Relaxed structures: CoSi2 on InAlP2(001)

The contact is strained to fit the semiconductor's face, in one or more orientations, and the learned potential PET-MAD chose the terminations. DFT then relaxed each cell, with the semiconductor's middle held.

A periodic cell with two interfaces (Al21Co24In16P40Si48), relaxed in r2SCAN:
149
Lattice="4.0118 4.0118 0 -8.0236 8.0236 0 -0.6679 -3.3631 41.4851" pbc="T T T"
Al 0 0 0
Al -4.012 4.012 0
Al 0 4.012 0
Al -4.012 8.024 0
P -2.006 4.012 1.294
P 2.006 4.012 1.294
P -6.018 8.024 1.294
P -2.006 8.024 1.294
In -2.006 2.006 2.846
In 2.006 2.006 2.846
In -6.018 6.018 2.846
In -2.006 6.018 2.846
P 0 2.006 4.398
P -4.012 6.018 4.398
P 0 6.018 4.398
P -4.012 10.03 4.398
Al 0 0 5.692
Al -4.012 4.012 5.692
Al 0 4.012 5.692
Al -4.012 8.024 5.692
P -1.99 3.974 6.97
P 2.014 3.966 6.995
P -6.026 8.062 6.996
P -2.023 8.055 6.97
In -1.915 1.961 8.529
In -2.006 6.014 8.459
In -6.112 6.055 8.531
In 2.006 2.002 8.633
P -4.048 6.024 9.952
P 0.035 5.997 9.953
P 0.013 1.907 10.223
P -4.029 10.118 10.227
Al -4.012 4.005 11.208
Al -0.045 4.019 11.293
Al -3.968 8.001 11.292
Al -0.001 -0.001 11.771
P -2.075 4.362 12.45
P -1.938 7.647 12.443
P 1.743 4.436 12.782
P -5.757 7.571 12.777
Co -2.005 6.006 14.077
Si -4.343 6.439 14.344
Si 1.048 1.06 14.367
Si 2.955 2.923 14.377
Si 0.328 5.568 14.359
Si -2.459 8.341 14.439
Co -4.698 8.725 14.447
Co 0.687 3.287 14.461
Si -1.554 3.674 14.45
Co 0.003 -0.014 16.125
Co -2.709 2.654 16.095
Si -2.972 5.007 16.059
Co -5.315 5.345 16.079
Si -1.039 7.004 16.059
Si -0.37 2.278 16.193
Si 1.697 4.349 16.194
Si -5.706 7.663 16.181
Si -3.642 9.73 16.183
Si -1.669 3.684 17.942
Si 0.309 5.652 17.943
Co -2.001 6.001 17.923
Si -4.318 6.346 17.931
Si -2.328 8.324 17.929
Si 1.032 1.013 17.968
Si 2.983 2.974 17.972
Co 0.66 3.332 17.994
Co -4.667 8.673 17.979
Si -3.028 4.969 19.75
Co 0.003 -0.014 19.79
Si -0.376 2.289 19.785
Co -2.677 2.662 19.787
Si 1.704 4.374 19.781
Co -5.342 5.333 19.773
Si -0.974 7.03 19.752
Si -5.712 7.636 19.771
Si -3.635 9.721 19.772
Si 1.045 1.035 21.581
Si -3.7 1.643 21.615
Si 2.966 2.956 21.578
Co 0.667 3.338 21.585
Si -1.658 3.686 21.613
Co -2.004 5.999 21.562
Si -4.295 6.372 21.574
Si -2.369 8.295 21.571
Co -4.676 8.674 21.559
Co -0.011 0.002 23.36
Si -2.33 0.341 23.425
Si -0.351 2.333 23.428
Si -5 2.986 23.416
Si -3.016 4.986 23.409
Co -5.339 5.322 23.355
Si -7.667 5.697 23.376
Si -5.702 7.649 23.378
Co -2.674 2.66 23.463
Si 1.051 0.995 25.149
Si -6.4 4.324 25.147
Si -0.995 -1.008 25.183
Si -4.35 6.331 25.177
Co -4.68 8.678 25.234
Si -3.69 1.662 25.278
Co 0.683 3.349 25.304
Si -1.655 3.655 25.28
Co -2.017 5.982 25.294
Si -0.389 2.217 26.918
Si -4.959 3.1 26.915
Si -7.657 5.762 26.934
Si -5.713 7.575 26.931
Co 0.128 0 27.001
Si -2.221 0.375 26.995
Si -3.122 4.945 26.989
Co -5.469 5.317 26.993
Co -2.673 2.659 27.29
P -1.224 -0.885 28.632
P -4.122 6.207 28.629
Al 1.381 1.211 28.773
Al -6.729 4.111 28.769
P -4.294 2.574 28.989
P -1.049 2.744 28.992
Al -0.667 4.666 30.236
Al -1.029 0.746 30.32
Al -4.317 4.573 30.316
P -6.523 4.624 31.149
P 1.177 0.693 31.152
P -2.849 0.65 31.683
P -2.497 4.667 31.681
In -6.685 6.669 32.696
In 1.344 2.519 32.943
In -2.679 6.809 32.941
In -2.674 2.659 33.162
P -0.606 -1.383 34.418
P -4.74 6.693 34.418
P -0.608 2.63 34.559
P -4.74 2.681 34.559
Al -0.668 0.649 35.793
Al -4.68 4.66 35.793
Al -0.668 4.66 35.793
Al -4.68 8.672 35.793
P -2.674 0.649 37.087
P 1.338 0.649 37.087
P -6.686 4.66 37.087
P -2.674 4.66 37.087
In -2.674 2.655 38.639
In 1.338 2.655 38.639
In -6.686 6.666 38.639
In -2.674 6.666 38.639
P -0.668 -1.357 40.191
P -4.68 2.655 40.191
P -0.668 2.655 40.191
P -4.68 6.666 40.191

A periodic cell with two interfaces (Al21Co25In16P40Si40), relaxed in r2SCAN:
142
Lattice="8.0236 0 0 0 8.0236 0 -1.9984 -2.0295 40.1571" pbc="T T T"
Al 0 0 0
Al 4.012 0 0
Al 0 4.012 0
Al 4.012 4.012 0
P 2.006 0 1.294
P 6.018 0 1.294
P 2.006 4.012 1.294
P 6.018 4.012 1.294
In 2.006 2.006 2.846
In 6.018 2.006 2.846
In 2.006 6.018 2.846
In 6.018 6.018 2.846
P 0 2.006 4.398
P 4.012 2.006 4.398
P 0 6.018 4.398
P 4.012 6.018 4.398
Al 0 0 5.692
Al 4.012 0 5.692
Al 0 4.012 5.692
Al 4.012 4.012 5.692
P 2.006 -0.004 6.997
P 6.017 -0.004 6.998
P 2.006 4.007 6.998
P 6.017 4.007 6.998
In 2.004 2.001 8.56
In 6.016 2.001 8.56
In 2.004 6.013 8.559
In 6.016 6.013 8.559
P -0.002 1.997 10.12
P 4.01 1.997 10.12
P -0.002 6.009 10.12
P 4.01 6.009 10.12
Al -0.002 -0.01 11.443
Al 4.009 -0.01 11.443
Al -0.002 4.002 11.443
Al 4.009 4.002 11.443
P 2.003 -0.015 12.738
P 6.015 -0.015 12.737
P 2.003 3.999 12.738
P 6.015 3.998 12.737
Co 2 1.992 13.828
Co 6.012 1.992 13.828
Co 2 6.004 13.831
Co 6.012 6.004 13.83
Si -0.005 1.989 15.029
Si 4.007 1.989 15.029
Si -0.006 6.001 15.03
Si 4.007 6.001 15.03
Si 2.005 -0.013 15.085
Si 6.017 -0.013 15.084
Si 2.005 3.997 15.085
Si 6.017 3.997 15.084
Co -0.002 -0.016 16.311
Co 4.009 -0.016 16.311
Co -0.002 3.995 16.311
Co 4.009 3.995 16.311
Si 0.006 1.99 17.539
Si 4.016 1.99 17.539
Si 0.006 6.002 17.54
Si 4.017 6.002 17.539
Si 2.002 -0.014 17.573
Si 6.014 -0.016 17.571
Si 2.002 3.996 17.573
Si 6.014 3.997 17.571
Co 2.011 1.991 18.814
Co 6.022 1.991 18.811
Co 2.011 6.003 18.811
Co 6.022 6.003 18.81
Si 2.013 -0.018 20.071
Si 6.025 -0.018 20.074
Si 0.003 1.99 20.068
Si 4.014 1.99 20.068
Si 2.013 3.999 20.071
Si 6.025 3.999 20.074
Si 0.005 6.002 20.068
Si 4.012 6.002 20.068
Co 0.003 -0.02 21.317
Co 4.024 -0.019 21.317
Co 0.003 4.001 21.317
Co 4.024 4 21.317
Si 2.012 -0.042 22.548
Si 2.012 4.021 22.548
Si 6.024 -0.013 22.559
Si -0.011 1.99 22.579
Si 4.038 1.99 22.58
Si 6.024 3.993 22.559
Si 0.011 6.002 22.593
Si 4.013 6.002 22.593
Co 2.014 1.99 23.783
Co 2.012 6.001 23.834
Co 6.026 1.99 23.862
Co 6.024 6.002 23.862
Si 2.015 0.045 25.034
Si 2.015 3.935 25.035
Si 6.027 -0.027 25.054
Si 0.032 1.99 25.08
Si 3.996 1.99 25.08
Si 6.027 4.008 25.054
Si -0.019 6.002 25.104
Si 4.044 6.002 25.104
Co 0.077 0.043 26.343
Co 3.952 0.043 26.343
Co 0.077 3.937 26.344
Co 3.952 3.937 26.344
Co 2.012 6.004 26.383
P 6.026 -0.014 27.408
P 6.026 3.994 27.408
P 2.014 0.077 27.485
P 2.014 3.902 27.485
Al -0.532 1.989 27.728
Al 4.564 1.99 27.728
Al 6.026 6.001 28.748
Al 2.014 6 28.8
Al 2.016 1.988 29.088
P -0.07 1.987 30.072
P 4.101 1.987 30.072
P -0.001 5.998 30.054
P 4.029 5.999 30.054
In -0.005 -0.037 31.607
In 4.032 -0.037 31.607
In -0.005 4.01 31.607
In 4.032 4.01 31.607
P 2.014 -0.018 33.146
P 2.013 3.984 33.146
P 6.025 -0.022 33.166
P 6.025 3.988 33.166
Al 2.013 1.982 34.465
Al 6.025 1.982 34.465
Al 2.013 5.994 34.465
Al 6.025 5.994 34.465
P 0.008 1.982 35.759
P 4.019 1.982 35.759
P 0.008 5.994 35.759
P 4.019 5.994 35.759
In 0.008 -0.024 37.311
In 4.019 -0.024 37.311
In 0.008 3.988 37.311
In 4.019 3.988 37.311
P 2.013 -0.024 38.863
P 6.025 -0.024 38.863
P 2.013 3.988 38.863
P 6.025 3.988 38.863

A periodic cell with two interfaces (Al21Co25In16P38Si41), relaxed in r2SCAN:
141
Lattice="8.0236 0 0 0 8.0236 0 3.7139 -1.2622 38.5543" pbc="T T T"
Al 0 0 0
Al 4.012 0 0
Al 0 4.012 0
Al 4.012 4.012 0
P 2.006 0 1.294
P 6.018 0 1.294
P 2.006 4.012 1.294
P 6.018 4.012 1.294
In 2.006 2.006 2.846
In 6.018 2.006 2.846
In 2.006 6.018 2.846
In 6.018 6.018 2.846
P 4.012 2.006 4.398
P 8.024 2.006 4.398
P 4.012 6.018 4.398
P 8.024 6.018 4.398
Al 4.012 0 5.692
Al 8.024 0 5.692
Al 4.012 4.012 5.692
Al 8.024 4.012 5.692
P 1.998 0.016 6.98
P 6.02 -0.008 6.984
P 1.997 4.033 7.036
P 6.027 4.005 6.979
In 6.043 2.002 8.532
In 6.06 6.003 8.533
In 1.902 1.988 8.569
In 1.951 6.083 8.579
P 3.994 1.882 9.998
P 4.035 5.96 10.042
P 7.961 1.969 10.185
P 8.003 6.161 10.16
Al 3.874 3.897 11.113
Al 7.995 4.07 11.264
Al 7.782 0.069 11.749
Al 4.8 6.552 12.205
Al 4.248 1.232 12.273
P 2.14 -0.039 12.566
P 5.951 4.405 12.55
P 1.98 4.08 12.722
Co 6.046 0.025 13.463
Co 1.621 1.939 13.63
Co 4.17 3.453 13.571
Co 7.918 4.725 13.732
Co 2.631 6.085 13.672
Si 7.757 0.88 14.617
Si 5.243 1.681 14.701
Si 4.467 7.159 14.834
Si 6.906 6.486 14.924
Si 2.137 0.03 14.989
Si 6.069 4.04 15.004
Si 8.525 3.175 15.212
Si 2.952 2.479 15.285
Si 3.601 4.859 15.275
Si 9.23 5.635 15.321
Co 6.795 2.237 16.314
Co 3.871 0.792 16.378
Co 5.308 5.691 16.39
Co 8.452 7.451 16.358
Co 2.031 4.007 16.636
Si 2.128 0.055 17.821
Si 6.073 4.011 17.771
Si 6.897 6.475 17.812
Si 7.697 0.834 17.948
Si 8.424 3.168 17.893
Si 3.702 4.871 17.91
Si 9.263 5.702 17.886
Si 4.51 7.241 17.933
Si 5.285 1.637 17.99
Si 2.918 2.415 17.966
Co 7.642 4.816 19.213
Co 6.126 0.028 19.33
Co 9.299 1.605 19.332
Co 4.517 3.297 19.347
Co 2.865 6.461 19.293
Si 9.266 5.62 20.578
Si 6.871 6.406 20.6
Si 2.014 -0.028 20.709
Si 5.335 1.658 20.694
Si 2.842 2.552 20.703
Si 8.493 3.251 20.686
Si 4.508 7.247 20.686
Si 7.715 0.759 20.8
Si 6.126 4.032 20.772
Si 3.703 4.897 20.796
Co 3.632 0.876 21.966
Co 6.999 2.417 22.18
Co 5.443 5.682 22.223
Co 9.971 4.258 22.274
Co 8.341 6.908 22.303
Si 10.089 -0.073 23.262
Si 5.243 1.701 23.293
Si 4.503 -0.685 23.352
Si 2.837 2.45 23.384
Si 7.67 0.746 23.569
Si 6.112 4.004 23.594
Si 3.72 4.883 23.589
Si 8.521 3.185 23.732
Si 9.225 5.636 24.047
Si 6.744 6.45 24.015
Co 9.563 1.34 24.882
Co 3.03 6.73 24.901
Co 5.709 0.373 24.974
Co 4.494 3.031 24.982
Co 7.516 4.701 25.217
P 3.572 0.808 25.862
P 7.698 0.893 26.019
P 3.299 4.705 26.006
Si 6.49 2.908 26.285
Al 9.155 3.481 26.326
Al 7.603 6.52 26.861
Al 3.602 6.755 27.307
Al 3.838 2.67 27.423
P 5.704 6.705 28.388
P 9.547 6.76 28.422
P 5.87 2.706 28.513
P 9.796 2.8 28.509
In 5.738 0.636 29.998
In 9.668 0.722 29.973
In 5.736 4.77 30.005
In 9.741 4.811 30.028
P 3.691 0.741 31.519
P 7.713 0.74 31.575
P 3.731 4.759 31.563
P 7.729 4.756 31.57
Al 3.714 2.75 32.862
Al 7.726 2.75 32.862
Al 3.714 6.761 32.862
Al 7.726 6.761 32.862
P 5.72 2.75 34.156
P 9.732 2.75 34.156
P 5.72 6.761 34.156
P 9.732 6.761 34.156
In 5.72 0.744 35.708
In 9.732 0.744 35.708
In 5.72 4.755 35.708
In 9.732 4.755 35.708
P 3.714 0.744 37.26
P 7.726 0.744 37.26
P 3.714 4.755 37.26
P 7.726 4.755 37.26

A periodic cell with two interfaces (Al30Co36In24P58Si70), relaxed in r2SCAN:
218
Lattice="4.0118 8.0236 0 -8.0236 8.0236 0 -0.7986 5.8253 39.6023" pbc="T T T"
Al 0 0 0
Al -4.012 4.012 0
Al 0 4.012 0
Al -4.012 8.024 0
Al 0 8.024 0
Al -4.012 12.035 0
P -2.006 4.012 1.294
P -6.018 8.024 1.294
P -2.006 8.024 1.294
P 2.006 8.024 1.294
P -6.018 12.035 1.294
P -2.006 12.035 1.294
In -2.006 6.018 2.846
In 2.006 6.018 2.846
In -6.018 10.03 2.846
In -2.006 10.03 2.846
In 2.006 10.029 2.846
In -2.006 14.041 2.846
P 0 2.006 4.398
P -4.012 6.018 4.398
P 0 6.018 4.398
P -4.012 10.03 4.398
P 0 10.03 4.398
P -4.012 14.041 4.398
Al 0 4.012 5.692
Al -4.012 8.024 5.692
Al 0 8.024 5.692
Al -4.012 12.035 5.692
Al 0 12.035 5.692
Al -4.012 16.047 5.692
P -2.005 4.015 6.967
P -6.029 8.045 6.973
P -1.986 8.002 7.013
P 2.002 8.028 7.035
P -2.027 11.961 6.989
P -6.002 12.091 6.986
In -2.131 14.018 8.444
In -6.023 10.081 8.5
In -1.907 5.984 8.56
In 1.984 6.019 8.624
In -1.942 9.982 8.606
In 1.933 10.075 8.557
P -4.073 5.641 9.816
P -0.008 2.43 9.979
P -4.022 9.651 10.019
P -4.012 14.221 10.111
P 0.03 6.055 10.247
P 0.002 9.965 10.284
Al -4.026 16.405 10.941
Al -4.215 7.571 11.024
Al -0.1 12.009 11.484
Al 0.02 7.988 11.634
Al 0.229 4.116 11.681
P -2.242 15.704 12.231
Al -3.986 10.356 12.256
P -5.432 12.27 12.315
P -2.325 12.126 12.39
Co -3.76 13.909 12.392
P -2.126 5.009 12.515
P -2.294 7.33 12.482
P 2.252 8.365 12.497
Co -0.783 3.961 14.032
Co -3.227 8.635 14.108
Si -0.943 8.234 14.248
Si -5.45 9.084 14.186
Si 2.228 9.917 14.186
Si -6.654 11.36 14.195
Co -5.517 13.361 14.235
Co -0.011 10.257 14.271
Si -2.187 10.669 14.284
Co -2.454 15.063 14.28
Si -4.712 15.437 14.296
Si 0.314 5.874 14.351
Si 0.951 12.237 14.384
Si -3.28 13.01 14.425
Si -4.277 6.671 14.454
Si -0.24 2.722 16.074
Si -1.363 4.998 16.123
Co -0.395 7.061 16.105
Co 2.817 8.697 16.078
Si 0.6 9.114 16.136
Si -3.81 9.767 16.127
Co -6.044 10.23 16.083
Si -6.157 14.62 16.139
Si -2.617 7.518 16.151
Si -0.595 11.396 16.18
Co -2.811 11.801 16.168
Si -5.058 12.27 16.174
Co 0.409 13.473 16.161
Si -1.843 13.891 16.232
Si -2.978 16.204 16.177
Co -0.782 3.848 18.015
Si 0.181 5.896 18.033
Si -0.988 8.219 18.04
Co -3.223 8.635 18.048
Si -5.453 9.081 18.035
Si 2.248 9.823 18.027
Co 0.017 10.251 18.031
Si -6.588 11.391 18.034
Co -5.618 13.463 18.029
Si -4.641 15.522 18.023
Si -4.193 6.597 18.086
Si -2.23 10.665 18.084
Si 0.996 12.301 18.068
Si -3.392 12.993 18.074
Co -2.422 15.049 18.09
Si -1.371 4.994 19.942
Co -0.406 7.051 19.914
Si 0.586 9.087 19.927
Co -6.013 10.239 19.943
Si -0.585 11.417 19.934
Si -5.036 12.288 19.921
Si -6.193 14.624 19.926
Co -5.209 16.668 19.916
Si -4.235 18.72 19.939
Si -2.639 7.485 19.965
Si -3.787 9.79 19.976
Co -2.812 11.842 19.967
Co 0.405 13.455 19.973
Si -1.833 13.897 19.995
Si -2.978 16.213 19.983
Si 0.161 5.885 21.806
Si -0.987 8.207 21.819
Si 2.252 9.803 21.808
Co 0.007 10.257 21.807
Si -6.588 11.387 21.843
Co -5.617 13.445 21.803
Si -4.627 15.499 21.812
Co -0.793 3.828 21.877
Co -3.215 8.638 21.898
Si -5.45 9.088 21.872
Si -2.234 10.688 21.863
Si 0.987 12.308 21.866
Si -3.379 13.005 21.865
Si -0.166 14.609 21.889
Co -2.399 15.057 21.915
Co -0.425 7.024 23.728
Si 0.618 9.095 23.653
Si -0.565 11.422 23.676
Si -5.049 12.275 23.674
Si -6.233 14.601 23.652
Co -5.191 16.675 23.727
Si -1.384 4.953 23.785
Si -2.664 7.513 23.817
Si -3.8 9.778 23.818
Co -6.019 10.24 23.811
Co -2.804 11.848 23.798
Co 0.412 13.457 23.828
Si -1.813 13.92 23.829
Si -2.95 16.187 23.82
Si -4.219 18.741 23.778
Si -0.901 8.35 25.438
Si -4.718 15.347 25.44
Si 0.161 5.823 25.532
Si 2.25 9.868 25.522
Co 0.094 10.329 25.506
Co -5.71 13.365 25.505
Si -2.228 10.663 25.616
Si -3.387 13.034 25.615
Si -5.423 9.058 25.688
Si -0.194 14.639 25.695
Si -6.621 11.283 25.782
Si 1.016 12.402 25.784
Co -3.195 8.649 25.867
Co -2.424 15.05 25.871
Co 3.216 11.851 26.075
P -0.834 11.551 27.174
P -4.78 12.139 27.17
P -1.623 7.757 27.393
P -3.999 15.939 27.395
Al -1.121 5.453 27.981
Al -4.401 9.922 27.991
Al -1.196 13.767 27.996
Al -4.481 18.244 27.98
Al -0.629 9.629 28.511
Al -4.983 14.063 28.507
P 0.906 13.737 29.386
P -2.496 17.981 29.383
P 1.517 9.787 29.46
P -7.126 13.905 29.463
P -2.701 9.871 29.669
P -2.907 13.822 29.663
In -2.841 7.706 31.006
In 1.177 11.796 31.017
In -6.785 11.895 31.017
In -2.767 15.987 31.002
In -6.816 15.858 31.091
In -2.805 11.848 31.214
P -0.832 7.832 32.596
P -4.775 15.855 32.595
P -0.799 15.855 32.608
P -4.81 19.867 32.572
P -0.756 11.831 32.658
P -4.853 11.857 32.659
Al -0.799 5.825 33.91
Al -4.81 9.837 33.91
Al -0.799 9.837 33.91
Al -4.81 13.849 33.91
Al -0.799 13.849 33.91
Al -4.81 17.861 33.91
P -2.804 9.837 35.204
P 1.207 9.837 35.204
P -6.816 13.849 35.204
P -2.805 13.849 35.204
P 1.207 13.849 35.204
P -2.805 17.861 35.204
In -2.804 7.831 36.756
In -6.816 11.843 36.756
In -2.804 11.843 36.756
In 1.207 11.843 36.756
In -6.816 15.855 36.756
In -2.804 15.855 36.756
P -0.799 7.831 38.308
P -4.81 11.843 38.308
P -0.799 11.843 38.308
P -4.81 15.855 38.308
P -0.799 15.855 38.308
P -4.81 19.867 38.308
